Relaxed crystal structures

Pd3Au2H (Imm2), relaxed in r2SCAN:
{"group": "Imm2", "cell": {"a": 2.88, "b": 14.295, "c": 4.073}, "sites": [["Pd", "2a", 0, 0, 0], ["Pd", "4d", 0, 0.3974, 0.0234], ["Au", "4d", 0, 0.198, 0.0216], ["H", "2b", 0, 0.5, 0.7738]]}

Mg2Pd3In (R-3m), relaxed in r2SCAN:
{"group": "R-3m", "cell": {"a": 5.525, "c": 12.415}, "sites": [["Mg", "6c", 0, 0, 0.376], ["Pd", "9d", 0.5, 0, 0.5], ["In", "3a", 0, 0, 0]]}

Mg2Pd3Au (P4/mmm), relaxed in r2SCAN:
{"group": "P4/mmm", "cell": {"a": 3.239, "c": 9.143}, "sites": [["Au", "1a", 0, 0, 0], ["Pd", "2h", 0.5, 0.5, 0.175], ["Mg", "2g", 0, 0, 0.3293], ["Pd", "1d", 0.5, 0.5, 0.5]]}

Mg2Pd3Au (Pmmm), no spin, relaxed in r2SCAN:
{"group": "Pmmm", "cell": {"a": 3.529, "b": 3.028, "c": 8.973}, "sites": [["Au", "1a", 0, 0, 0], ["Pd", "2t", 0.5, 0.5, 0.1747], ["Mg", "2q", 0, 0, 0.3278], ["Pd", "1h", 0.5, 0.5, 0.5]]}
